Relaxed structures: F-43m CdTe(111)B on Ibam SiS2(100)

8 cells of CdTe(111)B on 3 of SiS2(100), with [10-1] along [010]; the film is strained by +3.7% and +2.9% in the plane and −2.5% along its normal. The learned potential PET-MAD placed the film on the substrate, for up to three pairs of terminations. DFT then relaxed up to 6 Å on each side of the interface, with the rest of the substrate held and the rest of the film rigid, and the same atoms of each slab alone.

The interface (48 Cd, 84 S, 42 Si and 48 Te atoms), relaxed in r2SCAN+rVV10:
222
Lattice="0 9.4937 0 -16.5736 0 0 0 0 56" pbc="T T F"
S -13.794 8.351 7.446
S -8.27 8.351 7.446
S -2.745 8.351 7.446
S -16.557 1.127 7.455
S -11.033 1.127 7.455
S -5.508 1.127 7.455
Si -15.175 9.482 8.613
Si -12.413 9.481 8.614
Si -9.651 9.482 8.613
Si -6.888 9.481 8.614
Si -4.126 9.482 8.613
Si -1.364 9.481 8.614
S -13.794 1.13 9.768
S -8.269 1.13 9.768
S -2.745 1.13 9.768
S -16.555 8.331 9.76
S -11.031 8.331 9.76
S -5.506 8.331 9.76
S -16.564 3.623 10.31
S -11.04 3.623 10.31
S -5.515 3.623 10.31
S -13.802 5.868 10.317
S -8.278 5.868 10.317
S -2.753 5.868 10.317
Si -15.184 4.743 11.487
Si -12.422 4.742 11.486
Si -9.659 4.743 11.487
Si -6.897 4.742 11.486
Si -4.135 4.743 11.487
Si -1.373 4.742 11.486
S -13.802 3.606 12.647
S -8.277 3.606 12.647
S -2.753 3.606 12.647
S -16.565 5.869 12.656
S -11.04 5.869 12.656
S -5.516 5.869 12.656
S -11.049 1.128 13.115
S -5.524 1.128 13.115
S 0 1.128 13.115
S -13.811 8.365 13.115
S -8.287 8.365 13.115
S -2.762 8.365 13.115
Si -15.193 0 14.282
Si -12.43 0 14.282
Si -9.668 0 14.282
Si -6.906 0 14.282
Si -4.143 0 14.282
Si -1.381 0 14.282
S -13.811 1.128 15.45
S -8.287 1.128 15.45
S -2.762 1.128 15.45
S -11.049 8.365 15.45
S -5.524 8.365 15.45
S 0 8.365 15.45
S -11.049 3.619 15.905
S -5.524 3.619 15.905
S 0 3.619 15.905
S -13.811 5.875 15.905
S -8.287 5.875 15.905
S -2.762 5.875 15.905
Si -15.193 4.747 17.072
Si -12.43 4.747 17.072
Si -9.668 4.747 17.072
Si -6.906 4.747 17.072
Si -4.143 4.747 17.072
Si -1.381 4.747 17.072
S -13.811 3.619 18.24
S -8.287 3.619 18.24
S -2.762 3.619 18.24
S -11.049 5.875 18.24
S -5.524 5.875 18.24
S 0 5.875 18.24
S -11.049 1.128 18.695
S -5.524 1.128 18.695
S 0 1.128 18.695
S -13.811 8.365 18.695
S -8.287 8.365 18.695
S -2.762 8.365 18.695
Si -15.193 0 19.862
Si -12.43 0 19.862
Si -9.668 0 19.862
Si -6.906 0 19.862
Si -4.143 0 19.862
Si -1.381 0 19.862
S -13.811 1.128 21.029
S -8.287 1.128 21.029
S -2.762 1.128 21.029
S -11.049 8.365 21.029
S -5.524 8.365 21.029
S 0 8.365 21.029
S -16.551 3.643 21.468
S -11.052 3.638 21.473
S -5.512 3.564 21.485
S -8.265 5.848 21.468
S -13.799 5.928 21.488
S -2.765 5.852 21.47
Si -9.657 4.743 22.649
Si -6.894 4.709 22.641
Si -4.133 4.71 22.643
Si -1.371 4.748 22.648
Si -15.181 4.782 22.643
Si -12.42 4.78 22.646
S -8.284 3.61 23.824
S -2.74 3.615 23.827
S -13.803 3.661 23.816
S -5.515 5.83 23.813
S -11.026 5.875 23.829
S 0.001 5.881 23.824
S -5.487 0.973 24.294
S -13.769 8.53 24.294
S -10.946 1.244 24.374
S -0.078 1.252 24.363
S -8.368 8.251 24.358
S -2.66 8.262 24.357
Si -15.147 0.187 25.432
Si -6.861 9.309 25.429
Si -1.386 0.017 25.524
Si -12.411 0.17 25.499
Si -4.125 9.328 25.49
Si -9.672 9.48 25.53
S -5.518 8.114 26.548
S -8.155 1.055 26.631
S -13.807 1.377 26.562
S -16.446 8.431 26.62
S -2.831 1 26.727
S -11.116 8.491 26.729
Cd -8.093 0.021 29.205
Cd -16.381 9.432 29.203
Te -13.752 4.709 29.815
Te -5.465 4.74 29.816
Te -1.159 2.291 30.003
Te -9.446 7.16 29.999
Te -9.542 2.345 30.113
Te -1.254 7.106 30.109
Te -5.468 0.051 30.218
Te -13.755 9.398 30.214
Cd -11.206 4.673 30.944
Cd -2.92 4.779 30.945
Cd -2.567 0.002 31.061
Cd -14.96 2.463 31.06
Cd -6.735 2.555 31.097
Cd -15.022 6.896 31.095
Cd -6.676 6.986 31.06
Cd -10.854 9.446 31.062
Te -10.952 4.736 33.761
Te -2.665 4.715 33.762
Te -15.102 2.36 33.873
Te -6.82 2.367 33.9
Te -15.107 7.084 33.898
Te -6.815 7.09 33.873
Te -10.976 9.468 33.864
Te -2.689 9.476 33.864
Cd -12.352 2.352 34.668
Cd -4.066 2.352 34.668
Cd -16.496 4.725 34.668
Cd -8.209 4.725 34.668
Cd -12.352 7.099 34.668
Cd -4.066 7.099 34.668
Cd -16.496 9.472 34.668
Cd -8.209 9.472 34.668
Te -12.344 2.353 37.504
Te -4.057 2.353 37.504
Te -16.488 4.726 37.504
Te -8.201 4.726 37.504
Te -12.344 7.1 37.504
Te -4.057 7.1 37.504
Te -16.488 9.473 37.504
Te -8.201 9.473 37.504
Cd -9.59 2.352 38.342
Cd -1.303 2.352 38.342
Cd -13.733 4.725 38.342
Cd -5.447 4.725 38.342
Cd -9.59 7.099 38.342
Cd -1.303 7.099 38.342
Cd -13.733 9.472 38.342
Cd -5.447 9.472 38.342
Te -9.582 2.353 41.178
Te -1.295 2.353 41.178
Te -13.725 4.726 41.178
Te -5.439 4.726 41.178
Te -9.582 7.1 41.178
Te -1.295 7.1 41.178
Te -13.725 9.473 41.178
Te -5.439 9.473 41.178
Cd -15.115 2.352 42.015
Cd -6.828 2.352 42.015
Cd -10.971 4.725 42.015
Cd -2.684 4.725 42.015
Cd -15.115 7.099 42.015
Cd -6.828 7.099 42.015
Cd -10.971 9.472 42.015
Cd -2.684 9.472 42.015
Te -15.106 2.353 44.852
Te -6.82 2.353 44.852
Te -10.963 4.726 44.852
Te -2.676 4.726 44.852
Te -15.106 7.1 44.852
Te -6.82 7.1 44.852
Te -10.963 9.473 44.852
Te -2.676 9.473 44.852
Cd -12.35 2.352 45.657
Cd -4.049 2.353 45.722
Cd -16.501 4.714 45.72
Cd -8.213 4.736 45.718
Cd -12.336 7.099 45.722
Cd -4.064 7.099 45.657
Cd -16.5 9.483 45.718
Cd -8.214 9.461 45.72
Te -12.356 2.361 48.519
Te -4.07 7.107 48.519
Cd -5.57 0.16 48.551
Te -0.039 0.177 48.555
Cd -9.391 2.358 48.555
Te -3.88 2.365 48.559
Te -0.037 4.54 48.557
Cd -5.574 4.563 48.557
Cd -13.857 4.907 48.551
Te -8.326 4.924 48.555
Te -12.166 7.112 48.559
Cd -1.104 7.105 48.555
Cd -13.86 9.31 48.557
Te -8.324 9.287 48.557

The strained slab of F-43m CdTe(111)B alone (48 Cd and 48 Te atoms), relaxed in r2SCAN+rVV10:
96
Lattice="0 9.4937 0 -16.5736 0 0 0 0 33.6" pbc="T T F"
Cd -16.415 9.48 7.182
Cd -8.127 9.476 7.173
Te -13.762 4.723 7.699
Te -5.475 4.725 7.698
Te -9.513 2.318 7.91
Te -1.231 2.319 7.91
Te -9.515 7.133 7.906
Te -1.228 7.133 7.908
Te -13.749 9.469 7.982
Te -5.463 9.469 7.983
Cd -11.221 4.736 8.813
Cd -2.935 4.751 8.815
Cd -14.99 2.49 8.93
Cd -6.7 2.491 8.93
Cd -14.989 6.957 8.929
Cd -6.705 6.956 8.929
Cd -10.87 9.472 8.936
Cd -2.588 9.473 8.934
Te -10.943 4.727 11.63
Te -2.657 4.727 11.631
Te -15.098 2.361 11.745
Te -6.811 2.361 11.745
Te -15.098 7.093 11.744
Te -6.812 7.093 11.744
Te -10.973 9.474 11.737
Te -2.687 9.474 11.736
Cd -12.346 2.354 12.535
Cd -4.059 2.354 12.535
Cd -16.489 4.727 12.535
Cd -8.203 4.727 12.535
Cd -12.346 7.101 12.535
Cd -4.059 7.101 12.535
Cd -16.489 9.474 12.535
Cd -8.203 9.474 12.535
Te -12.338 2.355 15.372
Te -4.051 2.355 15.372
Te -16.481 4.728 15.372
Te -8.194 4.728 15.372
Te -12.338 7.102 15.372
Te -4.051 7.102 15.372
Te -16.481 9.475 15.372
Te -8.194 9.475 15.372
Cd -9.584 2.354 16.209
Cd -1.297 2.354 16.209
Cd -13.727 4.727 16.209
Cd -5.44 4.727 16.209
Cd -9.584 7.101 16.209
Cd -1.297 7.101 16.209
Cd -13.727 9.474 16.209
Cd -5.44 9.474 16.209
Te -9.576 2.355 19.046
Te -1.289 2.355 19.046
Te -13.719 4.728 19.046
Te -5.432 4.728 19.046
Te -9.576 7.102 19.046
Te -1.289 7.102 19.046
Te -13.719 9.475 19.046
Te -5.432 9.475 19.046
Cd -15.108 2.354 19.883
Cd -6.821 2.354 19.883
Cd -10.965 4.727 19.883
Cd -2.678 4.727 19.883
Cd -15.108 7.101 19.883
Cd -6.821 7.101 19.883
Cd -10.965 9.474 19.883
Cd -2.678 9.474 19.883
Te -15.1 2.355 22.719
Te -6.813 2.355 22.719
Te -10.957 4.728 22.719
Te -2.67 4.728 22.719
Te -15.1 7.102 22.719
Te -6.813 7.102 22.719
Te -10.957 9.475 22.719
Te -2.67 9.475 22.719
Cd -12.344 2.354 23.525
Cd -4.057 7.101 23.525
Cd -4.043 2.354 23.589
Cd -16.494 4.716 23.587
Cd -8.207 4.738 23.585
Cd -12.33 7.101 23.589
Cd -16.494 9.485 23.585
Cd -8.208 9.463 23.587
Cd -5.564 0.162 26.419
Te -0.033 0.178 26.423
Te -12.35 2.362 26.387
Cd -9.384 2.36 26.422
Te -3.873 2.366 26.426
Te -0.031 4.542 26.424
Cd -5.567 4.565 26.424
Cd -13.851 4.908 26.419
Te -8.32 4.925 26.423
Te -12.16 7.113 26.426
Te -4.063 7.109 26.387
Cd -1.098 7.107 26.422
Cd -13.854 9.312 26.424
Te -8.318 9.289 26.424

The interface (48 Cd, 84 S, 42 Si and 48 Te atoms), relaxed in r2SCAN+rVV10:
222
Lattice="0 9.4937 0 -16.5736 0 0 0 0 57.6" pbc="T T F"
S -16.557 1.127 6.841
S -11.033 1.127 6.841
S -5.508 1.127 6.841
S -13.794 8.351 6.833
S -8.27 8.351 6.833
S -2.745 8.351 6.833
Si -15.175 9.482 8
Si -12.413 9.481 8
Si -9.651 9.482 8
Si -6.888 9.481 8
Si -4.126 9.482 8
Si -1.364 9.481 8
S -16.555 8.331 9.147
S -11.031 8.331 9.147
S -5.506 8.331 9.147
S -13.794 1.13 9.155
S -8.269 1.13 9.155
S -2.745 1.13 9.155
S -16.564 3.623 9.697
S -11.04 3.623 9.697
S -5.515 3.623 9.697
S -13.802 5.868 9.703
S -8.278 5.868 9.703
S -2.753 5.868 9.703
Si -15.184 4.743 10.873
Si -12.422 4.742 10.873
Si -9.659 4.743 10.873
Si -6.897 4.742 10.873
Si -4.135 4.743 10.873
Si -1.373 4.742 10.873
S -13.802 3.606 12.033
S -8.277 3.606 12.033
S -2.753 3.606 12.033
S -16.565 5.869 12.043
S -11.04 5.869 12.043
S -5.516 5.869 12.043
S -11.049 1.128 12.502
S -5.524 1.128 12.502
S 0 1.128 12.502
S -13.811 8.365 12.502
S -8.287 8.365 12.502
S -2.762 8.365 12.502
Si -15.193 0 13.669
Si -12.43 0 13.669
Si -9.668 0 13.669
Si -6.906 0 13.669
Si -4.143 0 13.669
Si -1.381 0 13.669
S -13.811 1.128 14.836
S -8.287 1.128 14.836
S -2.762 1.128 14.836
S -11.049 8.365 14.836
S -5.524 8.365 14.836
S 0 8.365 14.836
S -11.049 3.619 15.292
S -5.524 3.619 15.292
S 0 3.619 15.292
S -13.811 5.875 15.292
S -8.287 5.875 15.292
S -2.762 5.875 15.292
Si -15.193 4.747 16.459
Si -12.43 4.747 16.459
Si -9.668 4.747 16.459
Si -6.906 4.747 16.459
Si -4.143 4.747 16.459
Si -1.381 4.747 16.459
S -13.811 3.619 17.626
S -8.287 3.619 17.626
S -2.762 3.619 17.626
S -11.049 5.875 17.626
S -5.524 5.875 17.626
S 0 5.875 17.626
S -11.049 1.128 18.081
S -5.524 1.128 18.081
S 0 1.128 18.081
S -13.811 8.365 18.081
S -8.287 8.365 18.081
S -2.762 8.365 18.081
Si -15.193 0 19.249
Si -12.43 0 19.249
Si -9.668 0 19.249
Si -6.906 0 19.249
Si -4.143 0 19.249
Si -1.381 0 19.249
S -13.811 1.128 20.416
S -8.287 1.128 20.416
S -2.762 1.128 20.416
S -11.049 8.365 20.416
S -5.524 8.365 20.416
S 0 8.365 20.416
S -16.512 3.636 20.879
S -5.465 3.617 20.868
S -11 3.65 20.859
S -13.761 5.921 20.886
S -8.224 5.886 20.851
S -2.703 5.883 20.872
Si -4.083 4.748 22.037
Si -15.133 4.77 22.047
Si -12.371 4.782 22.037
Si -9.608 4.768 22.029
Si -6.848 4.756 22.027
Si -1.323 4.76 22.05
S -13.744 3.648 23.209
S -8.232 3.641 23.203
S -2.704 3.633 23.219
S -16.516 5.876 23.235
S -10.982 5.889 23.216
S -5.467 5.87 23.21
S -5.399 0.927 23.569
S -10.932 1.159 23.725
S -16.513 1.155 23.783
S -8.262 8.23 23.77
S -2.576 8.203 23.838
S -13.719 8.385 23.863
Si -6.801 9.393 24.801
Si -4.045 9.375 24.842
Si -9.556 0.016 24.894
Si -12.327 0.095 24.941
Si -15.095 0.091 24.97
Si -1.285 9.483 24.966
S -8.088 1.169 25.914
S -2.765 1.124 25.997
S -13.7 1.32 26.017
S -5.447 8.292 26.032
S -10.952 8.483 26.142
S -16.438 8.471 26.195
Te -5.288 3.669 29.009
Te -1.296 6.068 29.028
Te -9.476 6.172 29.031
Te -13.567 8.348 29.08
Te -9.646 1.355 29.177
Te -1.091 1.501 29.158
Cd -15.235 0.736 30.245
Cd -7.12 1.927 30.176
Cd -2.618 3.757 30.171
Cd -7.026 5.506 30.17
Cd -15.418 6.619 30.214
Cd -10.88 8.427 30.17
Cd -1.878 8.536 30.163
Cd -10.226 3.82 30.289
Te -6.724 1.337 32.925
Te -6.707 6.111 32.919
Te -2.601 8.486 32.911
Te -14.977 1.35 32.984
Te -2.597 3.733 32.997
Te -10.888 3.759 33.013
Te -15.037 6.07 32.956
Te -10.866 8.464 32.998
Cd -12.22 1.333 33.792
Cd -3.969 1.369 33.783
Cd -16.435 3.699 33.785
Cd -8.093 3.729 33.808
Cd -12.281 6.141 33.796
Cd -3.955 6.101 33.786
Cd -16.419 8.469 33.807
Cd -8.127 8.467 33.782
Te -12.274 1.353 36.625
Te -3.987 1.353 36.625
Te -16.417 3.726 36.625
Te -8.13 3.726 36.625
Te -12.274 6.1 36.625
Te -3.987 6.1 36.625
Te -16.417 8.473 36.625
Te -8.13 8.473 36.625
Cd -9.52 1.352 37.462
Cd -1.233 1.352 37.462
Cd -13.663 3.725 37.462
Cd -5.376 3.725 37.462
Cd -9.52 6.099 37.462
Cd -1.233 6.099 37.462
Cd -13.663 8.472 37.462
Cd -5.376 8.472 37.462
Te -9.512 1.353 40.298
Te -1.225 1.353 40.298
Te -13.655 3.726 40.298
Te -5.368 3.726 40.298
Te -9.512 6.1 40.298
Te -1.225 6.1 40.298
Te -13.655 8.473 40.298
Te -5.368 8.473 40.298
Cd -15.044 1.352 41.136
Cd -6.758 1.352 41.136
Cd -10.901 3.725 41.136
Cd -2.614 3.725 41.136
Cd -15.044 6.099 41.136
Cd -6.758 6.099 41.136
Cd -10.901 8.472 41.136
Cd -2.614 8.472 41.136
Te -15.036 1.353 43.972
Te -6.749 1.353 43.972
Te -10.893 3.726 43.972
Te -2.606 3.726 43.972
Te -15.036 6.1 43.972
Te -6.749 6.1 43.972
Te -10.893 8.473 43.972
Te -2.606 8.473 43.972
Cd -12.282 1.352 44.809
Cd -3.995 1.352 44.809
Cd -16.425 3.725 44.809
Cd -8.139 3.725 44.809
Cd -12.282 6.099 44.809
Cd -3.995 6.099 44.809
Cd -16.425 8.472 44.809
Cd -8.139 8.472 44.809
Te -0.031 3.413 47.508
Te -8.317 8.16 47.508
Cd -1.426 1.056 47.698
Te -4.181 1.289 47.666
Te -8.103 3.55 47.666
Cd -9.713 5.803 47.698
Te -12.468 6.036 47.666
Te -16.389 8.297 47.666
Te -12.161 1.569 47.908
Cd -5.282 3.909 47.945
Te -3.874 6.316 47.908
Cd -13.569 8.655 47.945
Cd -9.219 1.043 48.856
Cd -14.083 3.809 48.852
Cd -0.932 5.79 48.856
Cd -5.797 8.556 48.852
Te -7.205 0.572 50.762
Te -15.492 5.319 50.762

The strained slab of F-43m CdTe(111)B alone (48 Cd and 48 Te atoms), relaxed in r2SCAN+rVV10:
96
Lattice="0 9.4937 0 -16.5736 0 0 0 0 35.84" pbc="T T F"
Te -9.477 1.275 7.07
Te -1.222 1.396 7.073
Te -5.265 3.735 7.08
Te -1.19 6.021 7.07
Te -9.51 6.142 7.073
Te -13.552 8.481 7.081
Cd -15.349 0.773 8.222
Cd -7.035 1.928 8.222
Cd -10.174 3.7 8.217
Cd -2.568 3.718 8.177
Cd -7.062 5.52 8.222
Cd -15.321 6.674 8.222
Cd -1.886 8.447 8.216
Cd -10.854 8.465 8.176
Te -6.708 1.33 10.965
Te -14.995 1.357 10.964
Te -10.874 3.717 10.957
Te -2.572 3.717 11.005
Te -14.995 6.077 10.965
Te -6.708 6.105 10.964
Te -10.859 8.464 11.004
Te -2.587 8.464 10.956
Cd -12.234 1.326 11.799
Cd -3.949 1.362 11.798
Cd -16.414 3.716 11.798
Cd -8.104 3.718 11.82
Cd -12.235 6.11 11.799
Cd -3.947 6.073 11.799
Cd -16.392 8.464 11.82
Cd -8.127 8.463 11.798
Te -12.251 1.346 14.637
Te -3.964 1.346 14.637
Te -16.394 3.719 14.637
Te -8.107 3.719 14.637
Te -12.251 6.093 14.637
Te -3.964 6.093 14.637
Te -16.394 8.466 14.637
Te -8.107 8.466 14.637
Cd -9.497 1.345 15.475
Cd -1.21 1.345 15.475
Cd -13.64 3.718 15.475
Cd -5.353 3.718 15.475
Cd -9.497 6.091 15.475
Cd -1.21 6.091 15.475
Cd -13.64 8.465 15.475
Cd -5.353 8.465 15.475
Te -9.489 1.346 18.311
Te -1.202 1.346 18.311
Te -13.632 3.719 18.311
Te -5.345 3.719 18.311
Te -9.489 6.093 18.311
Te -1.202 6.093 18.311
Te -13.632 8.466 18.311
Te -5.345 8.466 18.311
Cd -15.021 1.345 19.148
Cd -6.734 1.345 19.148
Cd -10.878 3.718 19.148
Cd -2.591 3.718 19.148
Cd -15.021 6.091 19.148
Cd -6.734 6.091 19.148
Cd -10.878 8.465 19.148
Cd -2.591 8.465 19.148
Te -15.013 1.346 21.985
Te -6.726 1.346 21.985
Te -10.87 3.719 21.985
Te -2.583 3.719 21.985
Te -15.013 6.093 21.985
Te -6.726 6.093 21.985
Te -10.87 8.466 21.985
Te -2.583 8.466 21.985
Cd -12.259 1.345 22.822
Cd -3.972 1.345 22.822
Cd -16.402 3.718 22.822
Cd -8.116 3.718 22.822
Cd -12.259 6.091 22.822
Cd -3.972 6.091 22.822
Cd -16.402 8.465 22.822
Cd -8.116 8.465 22.822
Te -0.008 3.406 25.52
Te -8.294 8.153 25.52
Cd -1.403 1.048 25.71
Te -4.158 1.282 25.679
Te -8.08 3.542 25.679
Cd -9.69 5.795 25.71
Te -12.445 6.029 25.679
Te -16.366 8.289 25.679
Te -12.138 1.562 25.921
Te -3.851 6.309 25.921
Cd -5.259 3.901 25.958
Cd -13.546 8.648 25.958
Cd -9.195 1.036 26.869
Cd -14.06 3.802 26.864
Cd -0.909 5.783 26.869
Cd -5.774 8.549 26.864
Te -7.182 0.564 28.774
Te -15.469 5.311 28.774
